Relaxed point defects in KErS2 (R-3m)

Each is one defect in a periodic cell, named by the atoms that it adds and removes. Nearby atoms may have rearranged, and its site needn't be the most stable one. Unless it was free, the lattice is the bulk crystal's, which may come from another functional.

One S vacancy (Er12K12S23, charge +1, atomic moments summing to 0.4 μB), loosely relaxed in r2SCAN:
47
Lattice="-7.9916 2.307 -7.307 -1.9979 -8.0744 -7.307 -9.9894 1.1535 7.307" pbc="T T T"
K -9.989 -5.765 -14.607
Er -9.982 -3.354 -11.036
S -6.021 -5.779 -9.501
S -11.958 -2.317 -9.51
S -8.017 -2.322 -9.498
K -15.982 -4.599 -7.322
K -11.998 -4.604 -7.296
K -7.984 -4.61 -7.289
K -4.005 -4.617 -7.318
K -6.004 -1.155 -7.316
K -9.978 -1.145 -7.312
S -7.989 -6.923 -5.123
S -3.966 -6.933 -5.071
S -18.009 -3.475 -5.083
S -13.991 -3.463 -5.114
S -9.993 -3.452 -5.123
S -5.987 -3.454 -5.114
S -12.005 -0.007 -5.135
S -7.991 0.035 -5.072
Er -9.974 -5.757 -3.657
Er -5.999 -5.766 -3.653
Er -7.995 -2.308 -3.653
Er -10.09 1.098 -3.733
Er -5.903 1.109 -3.728
Er -13.961 -5.767 -3.646
Er -15.99 -2.307 -3.649
Er -12.003 -2.327 -3.644
Er -3.999 -2.306 -3.635
Er -14.012 1.155 -3.644
S -11.983 -4.614 -2.187
S -7.984 -4.607 -2.188
S -13.994 -1.155 -2.19
S -9.987 -1.123 -2.2
S -5.99 -1.12 -2.203
S -1.995 -1.15 -2.19
S -15.983 2.313 -2.187
S -11.961 2.298 -2.199
K -9.98 -3.463 -0.013
K -5.999 -3.46 -0.006
K -11.988 0.004 -0.015
K -7.991 -0.013 0.011
K -3.987 0.011 -0.005
S -11.984 -2.294 2.171
S -7.998 -2.306 2.193
S -13.975 1.157 2.172
S -9.98 1.16 2.185
Er -9.979 -1.131 3.661

One Er vacancy (Er11K12S24, charge -3), relaxed in r2SCAN:
47
Lattice="-7.9916 2.307 -7.307 -1.9979 -8.0744 -7.307 -9.9894 1.1535 7.307" pbc="T T T"
Er -9.989 -3.458 -10.966
S -9.995 -5.774 -9.486
S -6.024 -5.764 -9.511
S -11.946 -2.31 -9.5
S -7.999 -2.343 -9.51
K -16.024 -4.6 -7.394
K -4.063 -4.613 -7.303
K -6.022 -1.221 -7.301
K -13.899 -1.111 -7.288
K -9.958 -1.095 -7.32
K -8.052 -4.654 -7.23
K -11.941 -4.636 -7.226
S -7.821 -7.006 -5.198
S -14.002 -3.46 -5.158
S -9.975 -3.278 -5.197
S -3.962 -6.932 -5.109
S -17.974 -3.462 -5.139
S -5.99 -3.465 -5.117
S -11.976 0.003 -5.089
S -7.98 0.029 -5.11
Er -13.884 -5.767 -3.677
Er -11.938 -2.391 -3.658
Er -15.976 -2.308 -3.655
Er -3.993 -2.311 -3.658
Er -9.997 1.143 -3.66
Er -5.989 1.145 -3.657
Er -14.029 1.233 -3.656
Er -6.094 -5.78 -3.635
Er -8.047 -2.394 -3.637
S -13.996 -1.164 -2.23
S -1.998 -1.16 -2.195
S -9.981 -1.14 -2.154
S -5.971 -1.125 -2.193
S -11.965 2.298 -2.153
S -12.154 -4.535 -2.119
S -7.816 -4.516 -2.092
S -15.995 2.114 -2.118
K -11.922 -6.888 -0.086
K -9.994 -3.512 -0.087
K -12.072 -0.053 -0.029
K -3.925 -0.009 -0.013
K -7.982 0.042 0.08
S -7.994 -2.329 2.149
S -10.164 1.046 2.082
S -12.007 -2.343 2.181
S -14.024 1.149 2.182
Er -9.932 -1.077 3.63

One Er vacancy (Er11K12S24, charge -2, atomic moments summing to 0.6 μB), relaxed in r2SCAN:
47
Lattice="-7.9916 2.307 -7.307 -1.9979 -8.0744 -7.307 -9.9894 1.1535 7.307" pbc="T T T"
Er -9.986 -3.462 -10.964
S -9.987 -5.77 -9.485
S -6.014 -5.767 -9.509
S -11.95 -2.31 -9.498
S -7.996 -2.337 -9.508
K -16.021 -4.604 -7.384
K -4.055 -4.613 -7.292
K -6.019 -1.213 -7.293
K -13.912 -1.118 -7.291
K -9.961 -1.102 -7.328
K -11.946 -4.632 -7.238
K -8.041 -4.647 -7.236
S -7.839 -7.002 -5.17
S -13.999 -3.455 -5.156
S -9.978 -3.291 -5.178
S -3.97 -6.928 -5.112
S -17.982 -3.466 -5.14
S -5.994 -3.466 -5.108
S -11.971 0.011 -5.1
S -7.984 0.022 -5.111
Er -13.92 -5.768 -3.688
Er -11.952 -2.36 -3.666
Er -15.984 -2.313 -3.666
Er -3.993 -2.311 -3.657
Er -5.992 1.149 -3.657
Er -6.057 -5.778 -3.627
Er -8.034 -2.363 -3.636
Er -14.014 1.2 -3.648
Er -9.989 1.151 -3.65
S -14.001 -1.173 -2.218
S -1.993 -1.156 -2.203
S -9.99 -1.138 -2.162
S -5.976 -1.13 -2.192
S -11.969 2.294 -2.157
S -12.138 -4.541 -2.146
S -7.839 -4.529 -2.117
S -15.991 2.128 -2.139
K -11.933 -6.897 -0.078
K -9.992 -3.501 -0.076
K -12.06 -0.045 -0.025
K -3.934 -0.008 -0.022
K -7.983 0.032 0.067
S -10.139 1.058 2.107
S -12.003 -2.34 2.181
S -7.986 -2.33 2.156
S -14.022 1.147 2.182
Er -9.947 -1.108 3.629

One interstitial S atom (Er12K12S25, charge -2), loosely relaxed in r2SCAN:
49
Lattice="-7.9916 2.307 -7.307 -1.9979 -8.0744 -7.307 -9.9894 1.1535 7.307" pbc="T T T"
K -9.948 -5.742 -14.547
Er -10.008 -3.521 -10.825
S -5.993 -5.768 -9.466
S -11.987 -2.268 -9.454
S -7.99 -2.31 -9.464
S -10.103 -5.835 -9.364
K -4.024 -4.673 -7.325
K -16.01 -4.598 -7.276
K -12.012 -4.571 -7.276
K -8.02 -4.634 -7.263
K -9.986 -1.151 -7.285
K -13.942 -1.129 -7.28
K -6.06 -1.146 -7.324
S -4.013 -6.989 -5.078
S -7.908 -6.901 -5.081
S -13.998 -3.479 -5.128
S -9.931 -3.396 -5.083
S -5.971 -3.447 -5.144
S -12.015 -0.018 -5.092
S -8.061 0.019 -5.074
S -18.011 -3.476 -5.028
Er -13.964 -5.882 -3.753
Er -3.857 -2.231 -3.805
Er -11.989 -2.358 -3.675
Er -14.029 1.177 -3.676
Er -5.935 -5.725 -3.643
Er -16.036 -2.337 -3.645
Er -7.926 -2.281 -3.642
Er -10.008 1.146 -3.641
Er -9.885 -5.705 -3.52
Er -6.054 1.168 -3.52
S -14.046 -1.189 -2.251
S -11.983 -4.606 -2.166
S -9.96 -1.212 -2.208
S -5.959 -1.173 -2.15
S -15.971 2.31 -2.167
S -12.026 2.363 -2.206
S -7.87 -4.545 -2.115
S -1.965 -1.134 -1.978
K -12.039 -0.026 -0.509
K -9.988 -3.489 0.029
K -7.963 -0.046 0.03
K -3.993 -0.001 0.025
S -12.041 -2.777 2.167
S -8.014 -2.31 2.18
S -11.929 0.032 2.189
S -14.418 1.342 2.168
S -9.519 1.421 2.181
Er -10.079 -1.078 3.556

One interstitial S atom (Er12K12S25, charge -1, atomic moments summing to 0.7 μB), relaxed in r2SCAN:
49
Lattice="-7.9916 2.307 -7.307 -1.9979 -8.0744 -7.307 -9.9894 1.1535 7.307" pbc="T T T"
K -9.982 -5.764 -14.559
Er -10.021 -3.514 -10.878
S -6.014 -5.775 -9.485
S -11.982 -2.272 -9.466
S -8.009 -2.32 -9.486
S -10.075 -5.816 -9.405
K -4.051 -4.667 -7.314
K -15.993 -4.641 -7.265
K -12.02 -4.579 -7.301
K -8.021 -4.632 -7.266
K -9.993 -1.172 -7.279
K -6.071 -1.175 -7.315
K -13.945 -1.131 -7.277
S -4.022 -6.967 -5.087
S -7.938 -6.896 -5.065
S -18.028 -3.488 -5.086
S -14.002 -3.497 -5.124
S -9.942 -3.428 -5.065
S -5.973 -3.449 -5.111
S -12.011 -0.015 -5.102
S -8.046 0 -5.085
Er -13.965 -5.81 -3.661
Er -16.058 -2.348 -3.679
Er -11.994 -2.348 -3.683
Er -3.868 -2.234 -3.745
Er -14.024 1.168 -3.682
Er -5.949 -5.732 -3.632
Er -7.938 -2.288 -3.632
Er -10.009 1.143 -3.644
Er -6.057 1.153 -3.57
Er -9.861 -5.694 -3.469
S -14.094 -1.216 -2.293
S -9.982 -1.195 -2.206
S -5.96 -1.168 -2.16
S -12.019 2.332 -2.204
S -11.988 -4.594 -2.141
S -7.885 -4.554 -2.087
S -15.968 2.296 -2.142
S -1.99 -1.148 -2.012
K -12.169 -0.109 -0.517
K -10.013 -3.457 0.043
K -7.975 -0.045 0.003
K -4.012 0.004 0.03
S -11.583 0.242 2.112
S -12.081 -2.617 2.19
S -8.031 -2.301 2.182
S -14.306 1.225 2.192
S -9.504 1.429 2.19
Er -10.02 -1.112 3.64

One interstitial K atom (Er12K13S24, charge +1), relaxed in r2SCAN:
49
Lattice="-7.9916 2.307 -7.307 -1.9979 -8.0744 -7.307 -9.9894 1.1535 7.307" pbc="T T T"
Er -9.996 -3.487 -10.952
S -10.008 -5.778 -9.478
S -6.012 -5.773 -9.533
S -11.989 -2.318 -9.477
S -8.006 -2.322 -9.53
K -4.01 -5.121 -7.399
K -6.439 -0.91 -7.401
K -15.986 -4.606 -7.32
K -11.959 -4.565 -7.305
K -7.988 -4.61 -7.328
K -14.01 -1.169 -7.297
K -10.037 -1.161 -7.296
S -4.003 -6.963 -5.081
S -7.974 -6.898 -5.145
S -18.014 -3.48 -5.143
S -13.986 -3.483 -5.15
S -9.962 -3.456 -5.145
S -5.994 -3.461 -5.1
S -11.988 0 -5.143
S -8.032 0.014 -5.082
Er -13.969 -5.757 -3.672
Er -9.948 -5.743 -3.661
Er -16.011 -2.322 -3.718
Er -11.971 -2.318 -3.706
Er -13.987 1.173 -3.706
Er -6.004 -5.771 -3.645
Er -7.999 -2.314 -3.645
Er -10.013 1.14 -3.646
Er -6.021 1.161 -3.644
Er -3.984 -2.302 -3.5
S -13.998 -1.161 -2.352
S -11.961 -4.61 -2.216
S -7.978 -4.605 -2.181
S -9.986 -1.182 -2.201
S -6.002 -1.151 -2.17
S -1.968 -1.136 -2.157
S -15.967 2.328 -2.218
S -12.009 2.323 -2.201
K -11.531 0.264 -0.081
K -11.969 -6.91 0
K -9.985 -3.467 -0.011
K -7.93 0.001 0.001
K -4.024 -0.036 0.012
K -13.97 -1.145 0.459
S -11.978 -2.318 2.212
S -8.011 -2.295 2.156
S -13.99 1.168 2.213
S -9.938 1.181 2.219
Er -9.973 -1.147 3.635

One interstitial Er atom (Er13K12S24, charge +3), relaxed in r2SCAN:
49
Lattice="-7.9916 2.307 -7.307 -1.9979 -8.0744 -7.307 -9.9894 1.1535 7.307" pbc="T T T"
Er -10.024 -3.544 -10.959
S -6.036 -5.859 -9.584
S -8.092 -2.299 -9.582
S -10.026 -5.787 -9.489
S -11.986 -2.331 -9.489
K -4.042 -5.247 -7.484
K -6.565 -0.876 -7.485
K -8.012 -4.624 -7.354
K -19.935 -4.589 -7.284
K -15.969 -4.558 -7.325
K -11.961 -4.527 -7.267
K -14.033 -1.183 -7.251
K -10.08 -1.159 -7.251
S -5.87 -3.39 -5.248
S -4.009 -6.984 -5.09
S -7.957 -6.916 -5.118
S -17.996 -3.47 -5.122
S -9.968 -3.431 -5.116
S -8.053 0.02 -5.09
S -13.993 -3.435 -5.041
S -12.056 -0.04 -5.041
Er -5.985 -5.806 -3.652
Er -13.903 -5.743 -3.668
Er -9.923 -5.729 -3.672
Er -8.018 -2.28 -3.653
Er -6.085 1.165 -3.651
Er -16.06 -2.35 -3.643
Er -11.94 -2.329 -3.626
Er -10.037 1.127 -3.648
Er -13.979 1.207 -3.626
Er -3.968 -2.29 -3.302
S -11.936 -4.634 -2.21
S -7.926 -4.576 -2.244
S -9.937 -1.193 -2.191
S -6.014 -1.141 -2.18
S -15.975 2.361 -2.212
S -11.994 2.371 -2.189
S -1.943 -1.122 -2.147
S -14.006 -1.165 -1.872
K -11.426 0.322 -0.153
K -9.932 -3.476 -0.016
K -7.904 -0.019 0.039
K -4.046 -0.075 0.056
Er -13.971 -1.145 0.759
S -12.088 -2.24 2.075
S -13.979 1.034 2.076
S -9.926 1.189 2.212
S -7.971 -2.323 2.266
Er -9.928 -1.097 3.64

One interstitial Er atom (Er13K12S24, charge +2, atomic moments summing to 0.8 μB), loosely relaxed in r2SCAN:
49
Lattice="-7.9916 2.307 -7.307 -1.9979 -8.0744 -7.307 -9.9894 1.1535 7.307" pbc="T T T"
Er -10.029 -3.517 -10.96
S -6.034 -5.848 -9.574
S -8.081 -2.306 -9.565
S -10.016 -5.778 -9.495
S -11.989 -2.349 -9.482
K -4.04 -5.23 -7.481
K -6.546 -0.879 -7.48
K -19.934 -4.591 -7.287
K -15.973 -4.551 -7.324
K -8.013 -4.623 -7.343
K -11.96 -4.535 -7.269
K -14.012 -1.172 -7.264
K -10.091 -1.149 -7.267
S -5.927 -3.405 -5.233
S -4.01 -6.982 -5.102
S -7.954 -6.93 -5.118
S -17.998 -3.472 -5.112
S -9.981 -3.428 -5.113
S -8.053 0.021 -5.097
S -13.987 -3.441 -5.045
S -12.048 -0.036 -5.032
Er -13.918 -5.764 -3.666
Er -5.98 -5.785 -3.655
Er -9.919 -5.731 -3.674
Er -7.984 -2.291 -3.663
Er -16.046 -2.342 -3.631
Er -11.947 -2.326 -3.615
Er -10.028 1.135 -3.648
Er -6.073 1.147 -3.645
Er -13.991 1.197 -3.616
Er -3.969 -2.319 -3.385
S -11.939 -4.64 -2.214
S -7.939 -4.582 -2.231
S -9.931 -1.185 -2.197
S -6.019 -1.132 -2.173
S -15.982 2.362 -2.217
S -11.993 2.371 -2.191
S -1.939 -1.112 -2.131
S -14 -1.17 -1.873
K -11.45 0.306 -0.151
K -9.939 -3.469 -0.013
K -4.043 -0.094 0.031
K -7.907 -0.021 0.031
Er -13.979 -1.136 0.816
S -12.034 -2.248 2.089
S -13.977 1.092 2.066
S -9.926 1.188 2.206
S -7.964 -2.327 2.264
Er -9.973 -1.112 3.63

S in place of one K atom (Er12K11S25, charge +1), relaxed in r2SCAN:
48
Lattice="-7.9916 2.307 -7.307 -1.9979 -8.0744 -7.307 -9.9894 1.1535 7.307" pbc="T T T"
Er -10.009 -3.511 -10.967
S -9.991 -5.767 -9.457
S -5.966 -5.755 -9.5
S -11.994 -2.278 -9.492
S -8.012 -2.266 -9.52
K -3.939 -4.733 -7.314
K -16.073 -4.59 -7.257
K -12.014 -4.589 -7.33
K -7.994 -4.611 -7.324
K -9.937 -1.095 -7.294
K -6.046 -1.134 -7.266
S -14.004 -3.384 -5.155
S -9.992 -3.372 -5.163
S -4.037 -6.924 -5.052
S -17.989 -3.471 -5.078
S -6.036 -3.495 -5.127
S -11.982 0.029 -5.143
S -8.066 -6.952 -5.041
S -7.989 -0.003 -5.027
Er -13.958 -5.613 -3.739
Er -10.03 -5.598 -3.745
Er -4.14 -2.413 -3.741
Er -13.895 1.065 -3.722
Er -6.029 -5.813 -3.606
Er -16.028 -2.309 -3.64
Er -11.991 -2.259 -3.645
Er -8.017 -2.269 -3.604
Er -9.958 1.171 -3.63
Er -5.991 1.165 -3.642
S -11.998 -4.549 -2.275
S -8.035 -4.611 -2.192
S -5.935 -1.167 -2.172
S -14.011 -1.126 -2.182
S -10.007 -1.148 -2.159
S -12.072 2.281 -2.154
S -1.736 -0.968 -2.093
S -17.963 2.492 -0.93
K -10.075 -3.578 -0.009
K -6.012 -3.452 -0.029
K -12.003 -0.012 0.01
K -7.992 -0.008 -0.005
K -3.948 0.065 0.043
S -12.033 -2.312 2.196
S -7.99 -2.298 2.179
S -9.997 1.156 2.184
S -13.933 1.113 2.27
Er -10.011 -1.248 3.51
S -8.245 0.188 5.181

S in place of one K atom (Er12K11S25, charge +3), relaxed in r2SCAN:
48
Lattice="-7.9916 2.307 -7.307 -1.9979 -8.0744 -7.307 -9.9894 1.1535 7.307" pbc="T T T"
Er -9.999 -3.497 -10.98
S -9.997 -5.767 -9.48
S -5.954 -5.792 -9.517
S -11.996 -2.272 -9.505
S -7.993 -2.261 -9.514
K -8.02 -4.629 -7.36
K -12.013 -4.621 -7.333
K -4.034 -4.649 -7.259
K -9.932 -1.186 -7.291
K -6.041 -1.174 -7.258
K -16.003 -4.589 -7.239
S -11.951 0.025 -5.209
S -8.018 -6.982 -5.095
S -4.02 -6.922 -5.088
S -17.971 -3.458 -5.102
S -10.057 -3.454 -5.089
S -6.109 -3.526 -5.149
S -13.934 -3.449 -5.069
S -8.006 -0.018 -5.095
Er -14.098 -5.726 -3.811
Er -9.893 -5.713 -3.815
Er -4.243 -2.45 -3.783
Er -11.979 -2.11 -3.764
Er -13.816 1.067 -3.763
Er -9.917 1.194 -3.66
Er -6.035 1.162 -3.672
Er -6 -5.821 -3.609
Er -16.019 -2.324 -3.622
Er -8.042 -2.28 -3.61
S -8.063 -4.651 -2.195
S -10.053 -1.19 -2.18
S -5.966 -1.18 -2.197
S -13.958 -1.138 -2.207
S -12.05 2.271 -2.183
S -11.988 -5.023 -1.929
S -1.64 -0.958 -1.921
S -16.326 2.499 -1.938
K -6.035 -3.486 -0.051
K -11.988 0.002 -0.002
K -8.01 -0.015 -0.031
K -3.989 0.065 0.013
K -9.98 -3.493 0.068
S -12.047 -2.268 2.223
S -7.954 -2.27 2.231
S -13.983 1.084 2.226
S -9.992 1.148 2.26
Er -10.008 -1.278 3.493
S -9.981 1.145 6.209

S in place of one K atom (Er12K11S25, charge -1), loosely relaxed in r2SCAN:
48
Lattice="-7.9916 2.307 -7.307 -1.9979 -8.0744 -7.307 -9.9894 1.1535 7.307" pbc="T T T"
Er -10.003 -3.576 -11.21
S -10.018 -5.793 -9.554
S -11.956 -2.359 -9.559
S -8.024 -2.332 -9.56
S -6.013 -5.77 -9.525
K -16.162 -4.645 -7.354
K -12.002 -4.614 -7.352
K -8.009 -4.615 -7.356
K -9.938 -1.074 -7.351
K -3.908 -4.777 -7.306
K -13.979 -1.226 -7.33
K -6.096 -1.066 -7.325
S -19.26 -3.537 -6.288
S -8.031 -6.925 -5.162
S -10.002 -3.471 -5.171
S -12.02 -0.021 -5.16
S -4.231 -6.969 -5.073
S -14.008 -3.461 -5.145
S -6.015 -3.477 -5.147
S -8.011 -0.059 -5.059
S -17.708 -3.637 -4.932
Er -14.001 -5.786 -3.678
Er -10.039 -5.795 -3.671
Er -8.027 -2.357 -3.678
Er -3.974 -2.366 -3.682
Er -11.988 -2.333 -3.699
Er -10.036 1.137 -3.687
Er -13.998 1.183 -3.688
Er -6.043 -5.767 -3.633
Er -15.883 -2.219 -3.565
Er -6.031 0.978 -3.581
S -12.017 -4.607 -2.293
S -16.005 2.28 -2.276
S -8.055 -4.63 -2.185
S -10.021 -1.163 -2.213
S -2.017 -1.166 -2.25
S -13.953 -1.135 -2.162
S -12.04 2.291 -2.167
S -6 -1.257 -2.148
K -9.992 -3.388 -0.083
K -12.018 0.008 -0.006
K -8.012 -0.019 -0.018
K -3.929 -0.034 -0.035
S -11.99 -2.3 2.141
S -10.018 1.139 2.135
S -7.991 -2.339 2.164
S -14.033 1.105 2.178
Er -10.019 -1.163 3.644

S in place of one K atom (Er12K11S25, charge -3), loosely relaxed in r2SCAN:
48
Lattice="-7.9916 2.307 -7.307 -1.9979 -8.0744 -7.307 -9.9894 1.1535 7.307" pbc="T T T"
Er -9.98 -3.451 -10.941
S -9.973 -5.758 -9.455
S -5.947 -5.766 -9.506
S -7.966 -2.27 -9.506
S -11.945 -2.246 -9.452
K -3.886 -4.89 -7.318
K -16.149 -4.616 -7.326
K -11.981 -4.575 -7.331
K -7.939 -4.582 -7.316
K -9.933 -1.106 -7.277
K -6.171 -0.922 -7.317
S -13.999 -3.443 -5.2
S -5.966 -3.449 -5.152
S -7.941 -6.902 -5.141
S -17.976 -3.459 -5.057
S -9.947 -3.424 -5.141
S -11.987 -0.001 -5.112
S -4.02 -6.867 -4.946
S -7.958 -0.05 -4.949
Er -13.962 -5.789 -3.735
Er -9.996 -5.77 -3.702
Er -15.978 -2.306 -3.667
Er -11.986 -2.304 -3.675
Er -3.922 -2.267 -3.665
Er -13.983 1.152 -3.674
Er -9.972 1.163 -3.675
Er -5.976 -5.729 -3.608
Er -7.947 -2.312 -3.609
Er -5.981 1.156 -3.634
S -1.887 -1.099 -2.359
S -11.96 -4.589 -2.33
S -15.951 2.318 -2.331
S -13.995 -1.16 -2.179
S -7.992 -4.614 -2.146
S -10.002 -1.172 -2.146
S -5.918 -1.149 -2.147
S -12.01 2.304 -2.143
S -1.101 -0.615 -0.276
K -10.074 -3.605 -0.019
K -5.97 -3.45 -0.011
K -12.035 -0.029 0.006
K -7.955 -0.016 -0.027
K -3.942 0.026 0.035
S -11.992 -2.37 2.136
S -7.977 -2.332 2.104
S -14.039 1.18 2.142
S -9.945 1.175 2.056
Er -9.995 -1.13 3.563

S in place of one K atom (Er12K11S25, charge +2, atomic moments summing to 0.7 μB), loosely relaxed in r2SCAN:
48
Lattice="-7.9916 2.307 -7.307 -1.9979 -8.0744 -7.307 -9.9894 1.1535 7.307" pbc="T T T"
Er -10.009 -3.502 -10.974
S -9.992 -5.769 -9.487
S -5.961 -5.756 -9.5
S -12.004 -2.283 -9.503
S -8.006 -2.243 -9.519
K -12.015 -4.607 -7.337
K -8.015 -4.633 -7.34
K -9.964 -1.158 -7.297
K -6.004 -1.183 -7.26
K -16.027 -4.603 -7.24
S -6.069 -3.524 -5.154
S -13.999 -3.387 -5.157
S -9.996 -3.406 -5.167
S -11.953 0.009 -5.176
S -4.034 -6.922 -5.078
S -17.987 -3.463 -5.096
S -7.983 0.001 -5.083
S -8.087 -6.967 -5.022
Er -4.199 -2.444 -3.774
Er -13.831 1.042 -3.761
Er -13.962 -5.588 -3.737
Er -10.034 -5.601 -3.737
Er -11.985 -2.267 -3.656
Er -5.972 1.186 -3.651
Er -6.036 -5.826 -3.618
Er -16.024 -2.301 -3.639
Er -8.029 -2.308 -3.622
Er -9.963 1.186 -3.65
S -11.995 -4.541 -2.262
S -8.042 -4.628 -2.188
S -5.966 -1.17 -2.213
S -13.997 -1.12 -2.198
S -9.99 -1.141 -2.197
S -12.055 2.273 -2.172
S -1.655 -0.975 -1.958
S -16.313 2.463 -1.984
K -13.931 -3.564 -0.011
K -10.065 -3.558 -0.008
K -6.02 -3.452 -0.042
K -11.992 -0.009 0.001
K -7.999 0.001 -0.017
K -4.001 0.071 0.044
S -12.044 -2.289 2.205
S -7.975 -2.279 2.194
S -9.999 1.148 2.22
S -13.917 1.1 2.297
Er -10.012 -1.262 3.47
S -9.975 0.445 6.508

S in place of one K atom (Er12K11S25, charge -2, atomic moments summing to 0.6 μB), loosely relaxed in r2SCAN:
48
Lattice="-7.9916 2.307 -7.307 -1.9979 -8.0744 -7.307 -9.9894 1.1535 7.307" pbc="T T T"
Er -9.976 -3.46 -10.947
S -9.971 -5.757 -9.453
S -5.947 -5.767 -9.504
S -11.959 -2.263 -9.465
S -7.967 -2.268 -9.503
K -3.885 -4.856 -7.318
K -16.136 -4.619 -7.32
K -11.981 -4.582 -7.324
K -7.939 -4.582 -7.315
K -9.942 -1.124 -7.273
K -6.135 -0.946 -7.317
S -13.995 -3.435 -5.182
S -7.951 -6.899 -5.138
S -17.975 -3.459 -5.061
S -9.95 -3.434 -5.14
S -5.967 -3.45 -5.138
S -11.978 0.006 -5.114
S -4.01 -6.887 -4.973
S -7.967 -0.031 -4.977
Er -9.986 -5.766 -3.689
Er -13.954 -5.736 -3.723
Er -15.981 -2.307 -3.656
Er -11.975 -2.292 -3.672
Er -3.983 -2.302 -3.67
Er -13.967 1.157 -3.67
Er -9.971 1.163 -3.657
Er -5.981 -5.751 -3.616
Er -7.969 -2.305 -3.619
Er -5.987 1.163 -3.641
S -11.957 -4.58 -2.319
S -1.907 -1.11 -2.347
S -15.944 2.313 -2.318
S -7.994 -4.615 -2.16
S -13.989 -1.157 -2.185
S -9.996 -1.168 -2.151
S -5.942 -1.154 -2.161
S -12.002 2.307 -2.148
S -1.129 -0.621 -0.414
K -10.068 -3.592 -0.013
K -5.974 -3.453 -0.013
K -12.026 -0.024 0.005
K -7.961 -0.012 -0.019
K -3.97 0.026 0.036
S -7.968 -2.332 2.122
S -9.956 1.169 2.09
S -11.988 -2.338 2.167
S -14.01 1.167 2.172
Er -9.945 -1.15 3.574

S in place of one Er atom (Er11K12S25, charge +1), relaxed in r2SCAN:
48
Lattice="-7.9916 2.307 -7.307 -1.9979 -8.0744 -7.307 -9.9894 1.1535 7.307" pbc="T T T"
Er -9.989 -3.459 -10.966
S -9.987 -5.766 -9.516
S -5.965 -5.775 -9.488
S -12.015 -2.309 -9.498
S -7.98 -2.279 -9.489
K -15.986 -4.601 -7.305
K -11.979 -4.624 -7.316
K -7.985 -4.608 -7.319
K -14.029 -1.182 -7.308
K -10.001 -1.189 -7.308
K -7.995 2.304 -7.298
S -4.025 -6.914 -5.129
S -17.98 -3.461 -5.106
S -13.976 -3.47 -5.105
S -5.987 -3.459 -5.129
S -12.003 -0.011 -5.132
S -7.997 -0.031 -5.129
S -8.184 -6.807 -5.011
S -9.984 -3.671 -5.021
S -9.989 -5.787 -3.662
Er -6.001 -5.757 -3.659
Er -15.973 -2.304 -3.65
Er -11.973 -2.33 -3.657
Er -7.991 -2.326 -3.664
Er -3.989 -2.307 -3.659
Er -9.996 1.146 -3.665
Er -13.987 1.162 -3.658
Er -5.991 1.151 -3.658
Er -13.976 -5.775 -3.641
S -11.817 -4.722 -2.29
S -8.159 -4.717 -2.303
S -9.986 -1.165 -2.206
S -6.006 -1.182 -2.196
S -1.997 -1.157 -2.18
S -13.968 -1.144 -2.184
S -11.993 2.311 -2.207
K -13.949 -3.462 -0.004
K -9.98 -3.477 -0.001
K -15.966 0.029 -0.001
K -11.943 0.024 -0.011
K -7.993 0.008 -0.015
K -4.029 -0.002 -0.006
S -11.965 -2.281 2.179
S -7.992 -2.296 2.201
S -13.95 1.155 2.183
S -9.794 1.26 2.31
Er -9.994 -1.149 3.66
S -7.994 0.214 5.005

S in place of one Er atom (Er11K12S25, charge -1), relaxed in r2SCAN:
48
Lattice="-7.9916 2.307 -7.307 -1.9979 -8.0744 -7.307 -9.9894 1.1535 7.307" pbc="T T T"
Er -9.988 -3.457 -10.978
S -9.994 -5.769 -9.505
S -6.075 -5.745 -9.462
S -11.927 -2.284 -9.504
S -8.004 -2.327 -9.472
K -16.018 -4.598 -7.365
K -12.045 -4.564 -7.389
K -8.028 -4.677 -7.266
K -9.976 -1.153 -7.311
K -6.001 -1.184 -7.261
K -13.924 -1.119 -7.258
K -4.073 -4.594 -7.227
S -7.695 -7.059 -5.203
S -3.947 -6.938 -5.099
S -17.974 -3.468 -5.119
S -10.128 -3.54 -5.11
S -14.012 -3.443 -5.082
S -6.009 -3.449 -5.085
S -11.964 -0.085 -5.063
S -8.008 -0.071 -5.089
S -10.15 -5.704 -4.952
Er -3.955 -2.297 -3.661
Er -9.999 1.124 -3.651
Er -6.007 1.149 -3.666
Er -6.022 -5.767 -3.607
Er -16.009 -2.288 -3.646
Er -14.009 1.201 -3.621
Er -14.012 -5.666 -3.511
Er -7.926 -2.376 -3.499
Er -12.08 -2.338 -3.489
S -1.973 -1.153 -2.189
S -5.948 -1.125 -2.17
S -11.965 2.282 -2.154
S -7.814 -4.55 -2.091
S -12.183 -4.523 -2.051
S -9.972 -1.168 -2.146
S -14.04 -1.146 -2.147
S -15.969 2.152 -2.127
K -11.915 -6.907 -0.057
K -9.98 -3.532 -0.059
K -3.866 -0.067 -0.005
K -12.014 -0.008 -0.017
K -7.938 0.044 0.027
S -11.939 -2.266 2.192
S -8.006 -2.294 2.183
S -13.957 1.175 2.214
S -10.065 1.311 2.162
Er -9.9 -1.156 3.757

S in place of one Er atom (Er11K12S25, charge -3), loosely relaxed in r2SCAN:
48
Lattice="-7.9916 2.307 -7.307 -1.9979 -8.0744 -7.307 -9.9894 1.1535 7.307" pbc="T T T"
Er -9.955 -3.428 -10.952
S -9.945 -5.742 -9.466
S -5.964 -5.747 -9.512
S -11.91 -2.281 -9.475
S -7.955 -2.301 -9.512
K -15.953 -4.593 -7.343
K -11.895 -4.562 -7.269
K -13.869 -1.085 -7.264
K -9.912 -1.055 -7.307
K -8.003 -4.623 -7.215
K -4.116 -4.576 -7.228
K -6.022 -1.282 -7.224
S -7.755 -6.988 -5.195
S -9.935 -3.239 -5.192
S -3.925 -6.909 -5.086
S -13.929 -3.464 -5.145
S -5.975 -3.452 -5.05
S -17.948 -3.445 -5.134
S -11.933 0.032 -5.073
S -7.942 0.053 -5.086
S -11.204 -6.543 -4.157
Er -15.964 -2.305 -3.673
Er -6.06 -5.769 -3.598
Er -13.769 -5.736 -3.637
Er -11.9 -2.355 -3.64
Er -8.028 -2.366 -3.6
Er -3.951 -2.281 -3.641
Er -9.952 1.172 -3.641
Er -5.942 1.162 -3.644
Er -13.987 1.256 -3.635
S -14.018 -1.172 -2.297
S -5.936 -1.103 -2.166
S -1.954 -1.131 -2.193
S -7.797 -4.502 -2.064
S -9.957 -1.102 -2.13
S -11.922 2.306 -2.131
S -12.178 -4.359 -1.955
S -15.86 2.009 -1.945
K -12.274 -0.172 -0.194
K -11.864 -6.851 -0.083
K -9.95 -3.452 -0.038
K -3.868 0.013 -0.003
K -7.921 0.071 0.062
S -10.495 0.909 1.659
S -11.978 -2.322 2.211
S -7.968 -2.263 2.162
S -13.994 1.162 2.212
Er -9.868 -1.007 3.659
